Relaxed structures: I41/amd Sn(100) on Pmn21 WTe2(001)

6 cells of Sn(100) on 5 of WTe2(001), with [001] along [010]; the film is strained by −0.1% and −1.4% in the plane and +0.5% along its normal. The learned potential PET-MAD placed the film on the substrate, for up to three pairs of terminations. DFT then relaxed up to 6 Å on each side of the interface, with the rest of the substrate held and the rest of the film rigid, and the same atoms of each slab alone.

The interface (Sn48Te40W20), relaxed in r2SCAN+rVV10:
108
Lattice="0 6.2794 0 -17.4832 0 0 0 0 38.4" pbc="T T F"
Te -15.727 1.877 7.695
Te -12.23 1.877 7.695
Te -8.733 1.877 7.695
Te -5.237 1.877 7.695
Te -1.74 1.877 7.695
Te -17.48 4.989 8.302
Te -13.983 4.989 8.302
Te -10.486 4.989 8.302
Te -6.99 4.989 8.302
Te -3.493 4.989 8.302
W -17.476 2.506 9.67
W -13.98 2.506 9.67
W -10.483 2.506 9.67
W -6.987 2.506 9.67
W -3.49 2.506 9.67
W -15.736 0.273 9.882
W -12.24 0.273 9.882
W -8.743 0.273 9.882
W -5.247 0.273 9.882
W -1.75 0.273 9.882
Te -15.739 4.063 11.237
Te -12.242 4.063 11.237
Te -8.746 4.063 11.237
Te -5.249 4.063 11.237
Te -1.752 4.063 11.237
Te -13.986 0.895 11.858
Te -10.49 0.895 11.858
Te -6.993 0.895 11.858
Te -3.497 0.895 11.858
Te 0 0.895 11.858
Te -13.991 4.197 14.894
Te -10.484 4.201 14.896
Te -6.993 4.21 14.906
Te -3.5 4.212 14.914
Te -0.007 4.205 14.899
Te -15.74 1.108 15.503
Te -12.238 1.104 15.506
Te -8.74 1.106 15.518
Te -5.247 1.109 15.524
Te -1.75 1.108 15.526
W -15.739 3.588 16.872
W -12.238 3.584 16.867
W -8.74 3.588 16.881
W -5.253 3.591 16.886
W -1.746 3.593 16.883
W -17.474 5.829 17.071
W -13.996 5.827 17.057
W -10.489 5.825 17.065
W -6.995 5.829 17.083
W -3.502 5.832 17.086
Te -17.479 2.024 18.428
Te -13.988 2.03 18.43
Te -10.495 2.02 18.419
Te -6.995 2.03 18.457
Te -3.501 2.034 18.455
Te -15.727 5.219 19.036
Te -12.248 5.214 19.025
Te -8.752 5.217 19.044
Te -5.249 5.221 19.046
Te -1.741 5.222 19.044
Sn -16.873 1.264 21.877
Sn -11.052 1.266 21.866
Sn -5.223 1.081 22.093
Sn -5.222 4.092 22.324
Sn -16.88 4.298 22.283
Sn -11.048 4.298 22.283
Sn -13.963 0.989 22.36
Sn -8.148 0.996 22.407
Sn -2.295 0.997 22.405
Sn -8.137 4.144 22.411
Sn -2.307 4.14 22.41
Sn -13.964 4.159 22.412
Sn -16.869 2.185 24.894
Sn -11.057 2.185 24.886
Sn -5.222 2.275 25
Sn -16.873 5.357 25.122
Sn -11.054 5.358 25.121
Sn -5.222 5.453 25.089
Sn -13.962 2.802 25.163
Sn -8.152 2.783 25.172
Sn -2.292 2.778 25.173
Sn -8.146 5.923 25.174
Sn -2.298 5.92 25.171
Sn -13.964 5.953 25.155
Sn -13.959 0.648 28.069
Sn -8.132 0.648 28.069
Sn -2.304 0.648 28.069
Sn -16.877 1.333 28.067
Sn -11.049 1.333 28.067
Sn -5.221 1.333 28.067
Sn -13.959 3.788 28.069
Sn -8.132 3.788 28.069
Sn -2.304 3.788 28.069
Sn -16.877 4.473 28.067
Sn -11.049 4.473 28.067
Sn -5.221 4.473 28.067
Sn -16.882 2.182 30.947
Sn -11.054 2.182 30.947
Sn -5.226 2.182 30.947
Sn -16.882 5.322 30.947
Sn -11.054 5.322 30.947
Sn -5.226 5.322 30.947
Sn -13.968 2.972 30.958
Sn -8.14 2.972 30.958
Sn -2.312 2.972 30.958
Sn -13.968 6.112 30.958
Sn -8.14 6.112 30.958
Sn -2.312 6.112 30.958

The strained slab of I41/amd Sn(100) alone (Sn48), relaxed in r2SCAN+rVV10:
48
Lattice="0 6.2794 0 -17.4832 0 0 0 0 22.4" pbc="T T F"
Sn -11.056 1.657 6.725
Sn -11.056 4.798 6.72
Sn -16.826 1.466 6.809
Sn -16.825 4.606 6.807
Sn -13.922 0.948 6.931
Sn -5.221 1.295 6.884
Sn -13.922 4.088 6.932
Sn -5.221 4.434 6.885
Sn -8.162 1.085 6.985
Sn -2.273 1.11 6.98
Sn -8.162 4.225 6.985
Sn -2.273 4.249 6.979
Sn -11.056 2.251 9.666
Sn -16.832 2.355 9.676
Sn -5.216 2.457 9.677
Sn -8.155 2.98 9.745
Sn -2.274 2.968 9.737
Sn -11.056 5.391 9.662
Sn -16.832 5.494 9.675
Sn -5.215 5.596 9.678
Sn -8.155 6.12 9.745
Sn -2.274 6.107 9.738
Sn -13.932 3.082 9.751
Sn -13.932 6.222 9.75
Sn -13.947 0.814 12.669
Sn -8.119 0.814 12.669
Sn -2.292 0.814 12.669
Sn -16.864 1.499 12.667
Sn -11.037 1.499 12.667
Sn -5.209 1.499 12.667
Sn -13.947 3.954 12.669
Sn -8.119 3.954 12.669
Sn -2.292 3.954 12.669
Sn -16.864 4.638 12.667
Sn -11.037 4.638 12.667
Sn -5.209 4.638 12.667
Sn -16.869 2.348 15.546
Sn -11.042 2.348 15.546
Sn -5.214 2.348 15.546
Sn -16.869 5.488 15.546
Sn -11.042 5.488 15.546
Sn -5.214 5.488 15.546
Sn -13.955 3.138 15.558
Sn -8.128 3.138 15.558
Sn -2.3 3.138 15.558
Sn -13.955 6.277 15.558
Sn -8.128 6.277 15.558
Sn -2.3 6.277 15.558
